Relaxed surfaces of HfY2N2 (P63/mmc)

Miller indices refer to the conventional cell with roughly a = 3.3 Å, c = 16.7 Å. A slab's termination, or an adsorbate's site, needn't be the most stable one. Unless it was free, the lattice is the bulk crystal's, which may come from another functional.

A (0001) slab (2 Hf, 4 N and 4 Y atoms), relaxed in r2SCAN:
10
Lattice="3.3703 0 0 -1.6852 2.9188 0 0 0 29.0255" pbc="T T F"
Y 0 1.946 7.621
N 1.685 0.973 8.923
Hf 0 0 10.249
N 1.685 0.973 11.604
Y 0 1.946 12.87
Y 1.685 0.973 16.156
N 0 1.946 17.421
Hf 0 0 18.776
N 0 1.946 20.102
Y 1.685 0.973 21.405

A (10-11) slab (8 Hf, 16 N and 16 Y atoms), relaxed in r2SCAN:
40
Lattice="3.3703 0 0 1.6852 17.2565 0 0 0 28.2452" pbc="T T F"
Hf 3.37 12.446 8.057
N 1.685 11.019 8.421
N 1.685 13.68 8.891
Y 3.37 9.577 9.095
Y 3.37 1.356 9.503
Y 3.37 14.916 9.897
Y 3.37 5.925 10.287
Hf 1.685 12.032 10.621
N 1.685 2.07 10.809
N 1.685 4.777 11.267
N 3.37 10.514 11.284
N 3.37 13.243 11.722
Hf 3.37 3.22 12.05
Y 1.685 9.091 11.988
Y 1.685 0.443 12.43
Y 1.685 14.307 12.89
Y 1.685 5.667 13.348
Hf 3.37 11.55 13.423
N 3.37 1.552 13.634
N 3.37 4.243 14.116
N 1.685 10.051 14.13
N 1.685 12.742 14.611
Hf 1.685 2.745 14.823
Y 3.37 8.628 14.897
Y 1.685 17.244 15.355
Y 3.37 13.852 15.815
Hf 1.685 11.074 16.196
Y 3.37 5.203 16.257
N 1.685 1.051 16.524
N 1.685 3.78 16.961
N 3.37 9.518 16.979
N 3.37 12.224 17.436
Hf 3.37 2.262 17.624
Y 1.685 8.369 17.958
Y 3.37 16.634 18.348
Y 1.685 12.938 18.743
Y 1.685 4.718 19.15
N 3.37 0.615 19.355
N 3.37 3.275 19.824
Hf 1.685 1.848 20.188

A (1 0 -1 15) slab (20 Hf, 40 N and 40 Y atoms), relaxed in r2SCAN:
100
Lattice="3.3703 0 0 1.6852 46.9691 0 0 0 29.8556" pbc="T T F"
Y 3.37 2.185 7.646
N 1.685 3.421 8.55
Y 3.37 46.319 8.563
Y 1.685 22.181 9.274
N 3.37 0.684 9.465
Hf 3.37 4.591 9.602
Y 1.685 43.541 9.575
N 3.37 6.547 9.886
Y 3.37 19.376 10.189
N 3.37 44.891 10.446
Hf 1.685 1.974 10.464
Y 3.37 40.798 10.617
N 3.37 21.552 10.774
N 1.685 4.296 11.089
Y 1.685 6.974 11.147
Y 1.685 16.651 11.253
Hf 3.37 23.767 11.411
Hf 1.685 46.255 11.379
N 1.685 42.159 11.479
Y 1.685 38.078 11.657
N 1.685 18.907 11.779
N 3.37 1.574 12.047
N 1.685 25.237 11.974
Y 3.37 13.938 12.253
Hf 1.685 21.169 12.344
Y 3.37 26.736 12.449
Hf 3.37 43.523 12.376
N 3.37 39.442 12.532
Y 3.37 3.911 12.614
Y 3.37 35.354 12.663
N 3.37 16.208 12.807
N 3.37 45.802 12.977
Y 1.685 11.176 13.237
N 3.37 22.572 13.255
Hf 3.37 18.484 13.388
Hf 1.685 40.806 13.426
Y 1.685 1.097 13.548
N 1.685 36.71 13.546
Y 1.685 32.608 13.655
N 1.685 13.465 13.8
N 1.685 43.083 13.989
Y 1.685 24.051 14.088
Y 3.37 8.478 14.326
N 1.685 19.875 14.314
Hf 1.685 15.764 14.391
N 3.37 33.971 14.537
Hf 3.37 38.095 14.468
Y 1.685 45.332 14.503
Y 3.37 29.843 14.709
N 3.37 10.75 14.8
Y 3.37 21.282 15.146
N 3.37 40.374 15.056
N 3.37 17.153 15.318
Y 1.685 5.792 15.353
Hf 3.37 13.029 15.387
N 1.685 31.25 15.542
Hf 1.685 35.36 15.464
Y 3.37 42.646 15.53
Y 1.685 27.073 15.768
N 1.685 8.041 15.867
N 1.685 37.66 16.055
Y 1.685 18.517 16.201
Y 3.37 3.059 16.308
N 1.685 14.415 16.31
Hf 1.685 10.318 16.429
Hf 3.37 32.641 16.468
N 3.37 28.552 16.601
Y 1.685 39.948 16.619
N 3.37 5.322 16.878
N 3.37 34.917 17.049
Y 1.685 0.244 17.242
Y 3.37 15.77 17.193
N 3.37 11.683 17.323
Y 3.37 24.389 17.407
Hf 3.37 7.601 17.48
Hf 1.685 29.955 17.512
Y 3.37 37.187 17.602
N 1.685 2.581 17.808
N 1.685 25.887 17.882
N 1.685 32.217 18.077
Y 1.685 13.047 18.199
N 1.685 8.965 18.377
Hf 3.37 27.357 18.444
Hf 1.685 4.869 18.476
Y 1.685 34.473 18.602
Y 1.685 44.151 18.709
N 1.685 46.828 18.767
N 3.37 29.572 19.082
Y 3.37 10.327 19.239
Hf 3.37 2.181 19.391
N 3.37 6.233 19.41
Y 3.37 31.748 19.667
N 3.37 44.577 19.97
Y 1.685 7.584 20.28
Hf 3.37 46.533 20.253
N 1.685 3.471 20.39
Y 1.685 28.943 20.582
N 3.37 0.735 21.306
Y 3.37 4.805 21.293
Y 1.685 1.97 22.21

A (1 0 -1 14) slab (20 Hf, 40 N and 40 Y atoms), relaxed in r2SCAN:
100
Lattice="3.3703 0 0 0 44.261 0 0 0 30.5887" pbc="T T F"
Y 1.685 20.923 7.919
Y 1.685 44.177 8.015
N 0 22.292 8.735
Y 0 41.298 8.761
Y 0 18.225 9.045
N 0 43.552 9.344
Hf 1.685 23.369 9.71
N 1.685 19.593 9.885
Y 1.685 38.609 9.973
Y 1.685 15.547 10.21
N 1.685 40.882 10.388
Hf 0 20.987 10.774
Hf 1.685 43.106 10.918
N 0 16.942 11.014
Y 0 35.914 11.106
N 0 23.332 11.207
Y 0 12.88 11.337
N 0 38.198 11.542
N 0 0.377 11.835
Hf 1.685 18.356 11.863
Hf 0 40.5 12.004
N 1.685 14.271 12.167
Y 1.685 33.237 12.217
Y 1.685 1.815 12.276
Y 1.685 10.194 12.417
N 1.685 20.719 12.401
N 1.685 35.521 12.687
Y 1.685 23.188 12.771
N 1.685 41.911 12.887
Hf 0 15.677 13.003
Hf 1.685 37.819 13.151
N 0 11.578 13.264
Y 0 30.532 13.293
Y 0 7.477 13.486
N 0 18.021 13.478
Y 0 43.333 13.668
N 0 32.827 13.78
Y 0 20.328 13.931
N 0 39.232 14.022
Hf 1.685 12.993 14.139
N 1.685 8.861 14.33
Hf 0 35.136 14.29
Y 1.685 27.783 14.37
Y 1.685 4.76 14.625
N 1.685 15.301 14.651
N 1.685 30.099 14.85
Y 1.685 40.624 14.827
Y 1.685 17.604 15.008
Hf 0 10.283 15.214
N 1.685 36.551 15.173
N 0 6.162 15.416
Hf 1.685 32.43 15.374
Y 0 25.109 15.58
N 0 12.613 15.739
Y 0 2.088 15.762
N 0 27.412 15.937
Y 0 37.953 15.964
Y 0 14.929 16.219
Hf 1.685 7.576 16.299
N 0 33.851 16.258
Hf 0 29.72 16.45
N 1.685 3.481 16.567
Y 1.685 22.385 16.658
N 1.685 9.885 16.809
Y 1.685 43.64 16.921
N 1.685 24.692 17.111
Y 1.685 35.235 17.103
Y 1.685 12.181 17.295
N 1.685 31.135 17.325
Hf 0 4.893 17.438
Hf 1.685 27.035 17.586
N 0 0.801 17.701
Y 0 19.524 17.817
N 0 7.191 17.902
N 0 21.994 18.188
Y 0 32.518 18.172
Y 0 40.898 18.313
Y 0 9.476 18.372
N 0 28.441 18.422
Hf 1.685 2.212 18.585
Hf 0 24.356 18.726
N 1.685 42.336 18.753
N 1.685 4.514 19.047
Y 1.685 29.832 19.252
N 1.685 19.381 19.381
Y 1.685 6.799 19.482
N 1.685 25.77 19.575
Hf 0 43.868 19.671
Hf 1.685 21.726 19.815
N 0 1.83 20.201
Y 0 27.166 20.379
Y 0 4.103 20.616
N 0 23.12 20.704
Hf 0 19.344 20.879
N 1.685 43.422 21.245
Y 1.685 24.488 21.544
Y 1.685 1.414 21.828
N 1.685 20.42 21.854
Y 0 42.796 22.574
Y 0 21.79 22.669

A (10-15) slab (10 Hf, 20 N and 20 Y atoms), relaxed in r2SCAN:
50
Lattice="3.3703 0 0 1.6852 22.4109 0 0 0 27.1915" pbc="T T F"
Y 1.685 0.838 7.689
Y 3.37 6.437 8.726
N 1.685 4.842 8.798
Hf 3.37 3.268 8.875
N 3.371 15.185 9.218
N 3.37 0.914 9.264
Y 3.371 10.278 9.423
N 1.686 11.802 9.598
Y 1.685 21.071 9.78
Hf 3.371 13.346 9.94
Y 1.686 16.171 10.121
Hf 1.685 1.284 10.843
N 3.37 2.951 11.026
Y 1.685 4.645 11.173
N 1.686 13.837 11.371
N 3.37 21.405 11.371
Y 1.685 8.346 11.653
N 3.371 9.935 11.779
Hf 1.686 11.541 12.007
Y 3.37 19.169 12.054
Y 3.371 14.266 12.901
Hf 1.685 21.802 13.032
N 1.685 1.023 13.198
Y 3.37 2.624 13.278
N 3.371 11.992 13.589
N 1.685 19.525 13.603
Y 3.371 6.482 13.914
N 1.685 8.083 13.993
Hf 3.371 9.715 14.16
Y 1.685 17.251 14.29
Y 1.685 12.348 15.137
Hf 3.37 19.976 15.184
N 1.685 21.582 15.412
Y 1.685 0.76 15.539
N 1.685 10.112 15.821
N 3.37 17.68 15.821
Y 1.685 4.461 16.018
N 3.37 6.155 16.166
Hf 1.685 7.822 16.349
Y 3.37 15.346 17.07
Hf 1.685 18.171 17.252
Y 3.371 10.446 17.411
N 3.37 19.715 17.593
Y 1.685 21.239 17.768
N 3.371 8.192 17.928
N 1.685 16.332 17.973
Hf 3.371 5.838 18.316
N 1.685 4.264 18.394
Y 3.37 2.669 18.466
Y 1.685 8.268 19.502

A (1 0 -1 12) slab (16 Hf, 32 N and 32 Y atoms), relaxed in r2SCAN:
80
Lattice="3.3703 0 0 0 38.9363 0 0 0 28.4968" pbc="T T F"
Y 0 2.94 7.597
N 1.685 4.25 8.385
Y 1.685 0.199 8.771
Y 0 20.493 8.845
Hf 0 5.511 9.333
N 0 1.604 9.545
N 0 7.485 9.454
Y 1.685 17.764 9.957
Y 0 36.472 10.033
Hf 1.685 2.978 10.422
N 1.685 19.978 10.384
Y 1.685 8.017 10.674
N 1.685 5.344 10.836
N 1.685 37.891 10.787
Hf 1.685 22.235 10.86
Y 0 15.119 11.215
N 0 23.739 11.317
Y 1.685 33.844 11.283
Hf 0 0.388 11.588
N 0 17.408 11.577
Y 1.685 25.269 11.692
N 0 2.719 12.029
Hf 0 19.709 11.977
N 0 35.266 12.054
Y 0 5.089 12.392
Y 1.685 12.45 12.414
Y 0 31.195 12.486
N 1.685 14.777 12.795
N 1.685 21.176 12.783
Hf 1.685 36.7 12.836
N 1.685 0.083 13.231
Hf 1.685 17.104 13.206
N 1.685 32.619 13.267
Y 0 22.71 13.511
Y 1.685 2.383 13.574
Y 0 9.841 13.703
Y 1.685 28.517 13.735
N 0 12.149 13.999
N 0 18.561 14.032
Hf 0 34.075 14.085
Hf 0 14.469 14.412
N 0 29.982 14.464
N 0 36.395 14.498
Y 1.685 20.026 14.762
Y 0 38.702 14.794
Y 1.685 7.224 14.923
Y 0 25.834 14.986
N 1.685 15.924 15.23
N 1.685 9.524 15.266
Hf 1.685 31.439 15.29
Hf 1.685 11.843 15.661
N 1.685 27.368 15.713
N 1.685 33.767 15.702
Y 0 17.348 16.011
Y 0 4.518 16.105
Y 1.685 36.093 16.082
N 0 13.278 16.443
N 0 6.888 16.468
Hf 0 28.835 16.52
Y 1.685 23.275 16.805
Hf 0 9.219 16.909
N 0 31.135 16.919
Y 1.685 14.699 17.214
N 0 24.804 17.18
Y 0 33.425 17.282
Hf 1.685 26.308 17.637
N 1.685 4.263 17.661
N 1.685 10.652 17.709
Y 1.685 1.59 17.823
Hf 1.685 6.629 18.075
N 1.685 28.566 18.113
Y 0 12.072 18.463
Y 1.685 30.78 18.54
N 0 2.122 19.043
N 0 8.003 18.952
Hf 0 4.096 19.164
Y 1.685 9.408 19.726
Y 0 28.051 19.652
N 1.685 5.357 20.112
Y 0 6.668 20.9

A (1 0 -1 15) slab (20 Hf, 40 N and 40 Y atoms), relaxed in r2SCAN with the first 60 atoms held:
100
Lattice="3.3703 0 0 1.6852 46.9691 0 0 0 29.8556" pbc="T T F"
N 1.685 25.415 11.863
Y 1.685 37.946 11.878
N 3.37 1.477 12.039
Hf 1.685 21.302 12.021
Y 3.37 14.008 12.054
Y 3.37 3.751 12.517
N 3.37 16.282 12.532
Hf 3.37 43.426 12.55
Y 3.37 26.782 12.693
N 3.37 39.313 12.709
N 3.37 22.694 12.919
Y 3.37 35.225 12.935
Y 1.685 11.287 13.111
Hf 3.37 18.581 13.078
N 3.37 45.726 13.096
Y 1.685 1.03 13.574
N 1.685 13.561 13.589
Hf 1.685 40.705 13.607
Y 1.685 24.061 13.75
N 1.685 36.592 13.765
N 1.685 19.974 13.976
Y 1.685 32.505 13.991
Hf 1.685 15.86 14.135
Y 3.37 8.567 14.168
N 1.685 43.005 14.152
N 3.37 10.84 14.646
Y 1.685 45.278 14.631
Hf 3.37 37.985 14.664
Y 3.37 21.34 14.807
N 3.37 33.871 14.822
N 3.37 17.253 15.033
Y 3.37 29.784 15.048
Y 1.685 5.846 15.225
Hf 3.37 13.14 15.192
N 3.37 40.284 15.209
N 1.685 8.119 15.703
Hf 1.685 35.264 15.72
Y 3.37 42.558 15.688
Y 1.685 18.62 15.864
N 1.685 31.151 15.879
N 1.685 14.532 16.09
Y 1.685 27.063 16.105
Hf 1.685 10.419 16.249
Y 3.37 3.125 16.281
N 1.685 37.563 16.266
Y 1.685 39.837 16.745
N 3.37 5.399 16.76
Hf 3.37 32.543 16.777
Y 3.37 15.899 16.921
N 3.37 28.43 16.936
N 3.37 11.812 17.147
Y 3.37 24.343 17.162
Y 1.685 0.405 17.338
Hf 3.37 7.698 17.306
N 3.37 34.843 17.323
N 1.685 2.678 17.817
Hf 1.685 29.823 17.834
Y 3.37 37.116 17.802
Y 1.685 13.178 17.978
N 1.685 25.709 17.993
Y 3.37 1.815 7.583
Y 3.37 25.015 8.044
N 1.685 3.146 8.435
Y 3.37 46.033 8.631
Y 1.685 22.17 8.806
N 1.685 24.419 9.382
N 3.37 0.404 9.502
Hf 3.37 4.191 9.475
Y 1.685 43.339 9.747
Y 3.37 19.454 9.927
Hf 1.685 1.77 10.421
N 3.37 21.718 10.405
N 3.37 44.719 10.588
Y 3.37 40.649 10.805
N 1.685 4.052 10.949
Y 1.685 16.717 10.974
Hf 3.37 23.983 10.987
N 1.685 19 11.48
Hf 1.685 46.104 11.468
N 1.685 42.021 11.665
N 1.685 9.103 18.19
Hf 1.685 5.021 18.387
N 1.685 32.124 18.375
N 3.37 0.103 18.906
Hf 3.37 27.141 18.869
Y 1.685 34.407 18.882
Y 3.37 10.475 19.051
N 3.37 6.406 19.268
Hf 3.37 2.385 19.435
N 3.37 29.406 19.451
Y 3.37 31.671 19.928
Y 1.685 7.786 20.109
N 1.685 3.751 20.354
Hf 3.37 46.933 20.38
N 1.685 26.706 20.473
Y 1.685 28.954 21.05
Y 3.37 5.091 21.224
N 3.37 1.009 21.421
Y 3.37 26.11 21.812
Y 1.685 2.34 22.272

A (1 0 -1 13) slab (18 Hf, 36 N and 36 Y atoms), relaxed in r2SCAN:
90
Lattice="3.3703 0 0 1.6852 41.5815 0 0 0 29.8146" pbc="T T F"
Y 3.37 2.731 7.632
N 1.685 4.005 8.479
Y 3.37 41.52 8.675
Y 3.37 20.084 9.431
N 3.37 1.313 9.516
Hf 3.37 5.223 9.477
N 3.37 7.19 9.669
Y 1.685 38.788 9.814
Hf 1.685 2.646 10.456
Y 1.685 17.333 10.482
N 3.37 40.178 10.62
Y 1.685 7.674 10.91
N 1.685 4.996 10.976
N 1.685 19.533 10.962
Y 3.37 36.092 10.981
Hf 0 0.002 11.491
Hf 1.685 21.776 11.485
Y 3.37 14.664 11.677
N 1.685 37.492 11.777
N 3.37 23.273 11.975
N 3.37 2.32 12.055
N 3.37 16.941 12.095
Y 1.685 33.419 12.152
Y 1.685 24.794 12.373
Y 3.37 4.681 12.515
Hf 3.37 19.229 12.548
Hf 3.37 38.9 12.611
Y 1.685 11.969 12.804
N 3.37 34.822 12.959
N 3.37 41.204 13.107
N 1.685 14.283 13.248
Y 3.37 30.734 13.288
N 1.685 20.679 13.387
Y 1.685 1.911 13.576
Hf 1.685 16.597 13.718
Hf 1.685 36.234 13.785
Y 3.37 9.331 14.014
Y 3.37 22.197 14.146
N 1.685 32.139 14.102
N 1.685 38.535 14.24
N 3.37 11.624 14.383
Y 1.685 28.022 14.475
N 3.37 18.035 14.578
Y 1.685 40.806 14.653
Hf 3.37 13.932 14.856
Hf 3.37 33.572 14.958
Y 1.685 6.699 15.162
N 3.37 29.47 15.237
Y 1.685 19.482 15.34
N 3.37 35.88 15.432
N 1.685 8.97 15.574
N 1.685 15.365 15.713
Y 3.37 25.307 15.669
Y 3.37 38.173 15.8
Hf 1.685 11.27 16.029
Hf 1.685 30.908 16.097
Y 3.37 4.012 16.239
N 1.685 26.826 16.427
Y 3.37 16.771 16.527
N 1.685 33.221 16.566
N 3.37 6.3 16.707
N 3.37 12.682 16.856
Y 1.685 35.535 17.011
Hf 3.37 8.605 17.204
Y 1.685 1.242 17.299
Hf 3.37 28.275 17.267
Y 1.685 22.71 17.441
Y 1.685 14.086 17.663
N 3.37 30.563 17.719
N 1.685 3.603 17.759
N 3.37 24.232 17.84
N 1.685 10.012 18.038
Y 3.37 32.841 18.138
Hf 1.685 5.921 18.323
Hf 1.685 25.728 18.329
N 3.37 0.927 18.839
Y 3.37 11.412 18.834
N 1.685 27.971 18.852
Y 1.685 39.831 18.905
N 3.37 7.326 19.194
Y 1.685 30.171 19.332
Hf 3.37 3.276 19.359
Y 1.685 8.716 20.001
N 3.37 40.315 20.145
Hf 1.685 0.7 20.338
N 1.685 4.61 20.298
Y 3.37 27.421 20.384
Y 3.37 5.984 21.139
N 3.37 1.918 21.336
Y 1.685 3.192 22.183

A (1 0 -1 14) slab (20 Hf, 40 N and 40 Y atoms), relaxed in r2SCAN:
100
Lattice="3.3703 0 0 0 44.261 0 0 0 29.841" pbc="T T F"
Y 0 2.268 7.676
N 1.685 3.536 8.534
Y 1.685 22.574 8.601
Y 1.685 43.728 8.694
N 0 0.832 9.548
Hf 0 4.745 9.542
Y 0 19.764 9.58
N 0 6.711 9.754
Y 0 40.987 9.802
N 0 21.981 10.077
Hf 1.685 2.156 10.499
N 1.685 42.366 10.627
Y 1.685 17.054 10.725
Hf 0 24.251 10.691
Y 1.685 38.278 10.928
N 1.685 4.504 11.039
Y 1.685 7.187 10.997
N 1.685 19.333 11.165
N 1.685 25.741 11.272
Hf 0 43.759 11.513
Hf 1.685 21.623 11.669
N 0 39.665 11.747
Y 0 14.376 11.83
Y 0 27.202 11.872
Y 0 35.588 12.042
N 0 1.812 12.095
N 0 16.66 12.306
N 0 23.024 12.535
Y 0 4.17 12.573
Hf 1.685 41.06 12.602
Hf 0 18.947 12.784
Y 1.685 11.646 12.894
N 1.685 36.975 12.881
Y 1.685 32.883 13.119
N 1.685 43.361 13.128
Y 1.685 24.511 13.311
N 1.685 13.953 13.393
Y 1.685 1.388 13.61
N 1.685 20.358 13.665
Hf 0 38.369 13.734
Hf 1.685 16.268 13.907
N 0 34.262 13.966
Y 0 8.974 14.063
Y 0 30.167 14.245
N 0 40.671 14.227
N 0 11.262 14.467
Y 0 21.771 14.475
Y 0 42.941 14.673
N 0 17.682 14.796
Hf 1.685 35.683 14.851
Hf 0 13.565 14.99
N 1.685 31.566 15.045
Y 1.685 6.307 15.168
Y 1.685 27.477 15.366
N 1.685 37.986 15.374
N 1.685 8.577 15.614
Y 1.685 19.081 15.596
Y 1.685 40.274 15.778
N 1.685 14.986 15.875
Hf 0 32.98 15.934
Hf 1.685 10.879 16.107
Y 0 3.599 16.231
N 0 28.89 16.176
N 0 35.295 16.448
Y 0 24.737 16.53
N 0 5.887 16.713
Y 0 16.365 16.722
Y 0 37.602 16.947
N 0 12.273 16.96
Hf 1.685 30.301 17.057
Hf 0 8.188 17.239
Y 1.685 0.816 17.268
N 1.685 26.224 17.306
N 1.685 32.588 17.535
N 1.685 3.175 17.746
Y 1.685 13.66 17.799
Y 1.685 22.046 17.969
Y 1.685 34.872 18.011
N 1.685 9.583 18.094
Hf 0 27.625 18.172
Hf 1.685 5.488 18.328
N 0 23.507 18.569
N 0 29.915 18.676
N 0 0.482 18.802
Y 0 42.061 18.844
Y 0 10.97 18.913
Y 0 32.194 19.116
N 0 6.882 19.214
Hf 1.685 24.997 19.15
Hf 0 2.831 19.342
N 1.685 27.267 19.764
Y 1.685 8.261 20.04
N 1.685 42.537 20.087
Hf 1.685 0.242 20.299
N 1.685 4.155 20.293
Y 1.685 29.483 20.261
Y 0 5.52 21.147
Y 0 26.674 21.24
N 0 1.451 21.307
Y 1.685 2.718 22.165

A (1 0 -1 13) slab (18 Hf, 36 N and 36 Y atoms), relaxed in r2SCAN with the first 52 atoms held:
90
Lattice="3.3703 0 0 1.6852 41.5815 0 0 0 29.8146" pbc="T T F"
N 3.37 23.45 11.853
N 1.685 37.372 11.992
N 3.37 2.215 12.052
Hf 3.37 19.35 12.221
Y 3.37 4.51 12.415
Y 1.685 33.302 12.425
Y 1.685 12.067 12.624
Y 1.685 24.857 12.614
Hf 3.37 38.809 12.818
N 1.685 14.362 12.987
N 1.685 20.786 13.047
N 3.37 34.709 13.186
N 3.37 41.133 13.246
Hf 1.685 16.686 13.415
Y 1.685 1.846 13.609
Y 3.37 30.638 13.619
Y 3.37 9.404 13.818
Y 3.37 22.193 13.808
Hf 1.685 36.145 14.012
N 3.37 11.698 14.181
N 3.37 18.123 14.241
N 1.685 32.045 14.38
N 1.685 38.469 14.44
Hf 3.37 14.023 14.609
Y 1.685 27.975 14.813
Y 1.685 40.764 14.803
Y 1.685 6.74 15.012
Y 1.685 19.53 15.002
Hf 3.37 33.482 15.206
N 1.685 9.035 15.374
N 1.685 15.459 15.435
N 3.37 29.382 15.573
N 3.37 35.806 15.634
Hf 1.685 11.359 15.803
Y 3.37 25.311 16.007
Y 3.37 38.101 15.996
Y 3.37 4.077 16.206
Y 3.37 16.866 16.195
Hf 1.685 30.818 16.4
N 3.37 6.371 16.568
N 3.37 12.796 16.629
N 1.685 26.718 16.767
N 1.685 33.143 16.828
Hf 3.37 8.696 16.997
Y 1.685 22.648 17.201
Y 1.685 35.437 17.19
Y 1.685 1.413 17.4
Y 1.685 14.203 17.389
Hf 3.37 28.155 17.593
N 1.685 3.708 17.762
N 1.685 10.132 17.823
N 3.37 24.055 17.961
Y 3.37 2.329 7.584
Y 1.685 22.858 8.061
N 1.685 3.701 8.368
Y 3.37 41.217 8.769
Y 3.37 20.054 8.967
Hf 3.37 4.796 9.355
N 3.37 22.329 9.427
N 3.37 1.016 9.572
Y 1.685 38.584 10.015
Y 1.685 17.396 10.225
Hf 1.685 2.426 10.421
N 1.685 19.683 10.585
N 1.685 4.731 10.834
N 3.37 40.002 10.79
Hf 1.685 21.976 11.052
Y 3.37 35.951 11.216
Y 3.37 14.719 11.407
Hf 1.685 41.429 11.601
N 3.37 17.023 11.798
N 3.37 30.482 18.016
Hf 1.685 6.075 18.213
Y 3.37 32.785 18.408
Y 3.37 11.554 18.599
Hf 1.685 25.529 18.763
N 3.37 1.192 18.981
N 3.37 7.503 19.024
N 1.685 27.822 19.23
Hf 3.37 3.497 19.393
Y 1.685 30.108 19.59
Y 1.685 8.92 19.8
N 1.685 4.907 20.243
N 3.37 25.175 20.387
Hf 1.685 1.127 20.46
Y 3.37 27.45 20.848
Y 3.37 6.288 21.045
N 3.37 2.222 21.446
Y 1.685 24.647 21.754
Y 1.685 3.594 22.231

A (1 0 -1 11) slab (16 Hf, 32 N and 32 Y atoms), relaxed in r2SCAN with the first 48 atoms held:
80
Lattice="3.3703 0 0 1.6852 36.3331 0 0 0 30.6169" pbc="T T F"
N 1.685 30.818 11.96
N 3.37 12.221 12.187
Hf 1.685 33.165 12.234
Y 1.685 2.353 12.264
Y 3.37 8.188 12.887
Hf 1.685 13.709 12.917
N 3.37 34.653 12.964
Y 3.37 25.925 13.115
N 1.685 16.056 13.192
N 3.37 28.238 13.326
Y 1.685 18.37 13.403
N 1.685 9.642 13.554
Hf 3.37 30.586 13.601
Y 1.685 36.107 13.63
Y 1.685 5.609 14.254
Hf 3.37 11.13 14.284
N 1.685 32.073 14.331
Y 1.685 23.345 14.482
N 3.37 13.477 14.558
N 1.685 25.659 14.692
Y 3.37 15.791 14.769
N 3.37 7.063 14.92
Hf 1.685 28.007 14.967
Y 3.37 33.527 14.997
Y 3.37 3.03 15.62
Hf 1.685 8.55 15.65
N 3.37 29.494 15.697
Y 3.37 20.766 15.848
N 1.685 10.898 15.925
Y 1.685 13.211 16.135
N 3.37 23.08 16.059
N 1.685 4.483 16.286
Hf 3.37 25.427 16.333
Y 1.685 30.948 16.363
Y 1.685 0.45 16.986
Hf 3.37 5.971 17.016
N 1.685 26.915 17.063
Y 1.685 18.187 17.214
N 3.37 8.319 17.291
N 1.685 20.501 17.425
Y 3.37 10.632 17.502
N 3.37 1.904 17.653
Hf 1.685 22.848 17.699
Y 3.37 28.369 17.729
Hf 1.685 3.392 18.383
N 3.37 24.336 18.429
Y 1.685 34.204 18.353
N 1.685 5.739 18.657
Y 1.685 0.093 7.737
Y 1.685 33.689 8.957
N 1.685 35.949 9.251
Hf 3.37 1.953 9.681
Y 3.37 13.491 10.133
N 1.685 3.484 10.194
Y 3.37 31.08 10.361
N 3.37 33.398 10.574
Y 3.37 4.979 10.754
N 1.685 14.852 10.8
Hf 3.37 35.725 10.865
Y 1.685 10.797 11.458
N 3.37 0.853 11.608
Hf 3.37 16.176 11.706
Y 1.685 28.496 11.734
N 3.37 18.108 12.058
N 3.37 18.449 18.559
Y 1.685 8.061 18.883
Hf 3.37 20.381 18.911
N 3.37 35.704 19.008
Y 1.685 25.759 19.159
Hf 3.37 0.832 19.751
N 1.685 21.705 19.816
Y 3.37 31.578 19.863
N 3.37 3.159 20.043
Y 3.37 5.477 20.256
N 1.685 33.073 20.423
Y 3.37 23.066 20.484
Hf 3.37 34.604 20.936
N 1.685 0.608 21.366
Y 1.685 2.868 21.66
Y 3.37 0.131 22.879

A (20-21) slab (16 Hf, 32 N and 32 Y atoms), relaxed in r2SCAN:
80
Lattice="3.3703 0 0 1.6852 34.1407 0 0 0 29.1134" pbc="T T F"
Hf 3.37 12.609 8.073
N 1.685 11.217 8.555
N 1.685 13.905 8.804
Y 1.685 18.862 9.055
Y 3.37 9.836 9.347
Y 1.685 23.287 9.417
Hf 3.37 29.621 9.443
Y 3.37 15.218 9.71
N 1.685 28.227 9.932
N 1.685 30.916 10.15
N 3.37 19.619 10.324
Y 3.37 1.721 10.419
N 3.37 22.334 10.546
Y 3.37 26.785 10.62
Hf 1.685 12.406 10.664
Y 3.37 6.314 10.823
Y 3.37 32.228 11.063
N 3.37 10.95 11.451
Hf 1.685 20.89 11.474
N 1.685 2.531 11.667
N 3.37 13.701 11.661
N 1.685 5.26 11.9
Hf 1.685 29.411 12.02
Y 3.37 18.161 12.073
Y 1.685 9.594 12.271
Y 3.37 23.485 12.509
Y 1.685 14.852 12.742
Hf 3.37 3.779 12.81
N 3.37 27.962 12.792
N 3.37 30.716 13.018
N 1.685 19.375 13.179
Y 1.685 1.051 13.418
N 1.685 22.105 13.401
Hf 3.37 12.158 13.498
Y 1.685 26.649 13.66
Y 1.685 6.319 13.901
Y 1.685 31.872 14.086
N 1.685 10.728 14.327
Hf 3.37 20.66 14.253
N 3.37 2.255 14.527
N 1.685 13.443 14.586
N 3.37 4.97 14.786
Hf 3.37 29.179 14.86
Y 1.685 17.967 15.028
Y 3.37 9.379 15.213
Y 1.685 23.189 15.454
Hf 1.685 3.54 15.615
Y 3.37 14.647 15.695
N 1.685 27.734 15.712
N 1.685 30.464 15.935
N 3.37 19.122 16.096
Hf 1.685 11.919 16.303
N 3.37 21.877 16.321
Y 3.37 0.846 16.371
Y 3.37 26.354 16.604
Y 3.37 6.104 16.842
Y 3.37 31.678 17.04
Hf 1.685 20.428 17.094
N 3.37 10.438 17.213
N 3.37 13.167 17.447
N 1.685 1.996 17.452
Hf 1.685 28.948 17.64
N 1.685 4.747 17.662
Y 3.37 17.61 18.051
Y 1.685 9.384 18.291
Hf 3.37 3.292 18.449
Y 3.37 23.054 18.494
N 3.37 27.505 18.567
Y 1.685 13.977 18.695
N 3.37 30.22 18.789
N 1.685 18.923 18.963
N 1.685 21.611 19.182
Y 1.685 0.48 19.404
Hf 3.37 20.218 19.671
Y 1.685 26.551 19.696
Y 1.685 5.861 19.767
Y 1.685 30.977 20.058
N 3.37 1.793 20.309
N 3.37 4.481 20.559
Hf 1.685 3.089 21.04
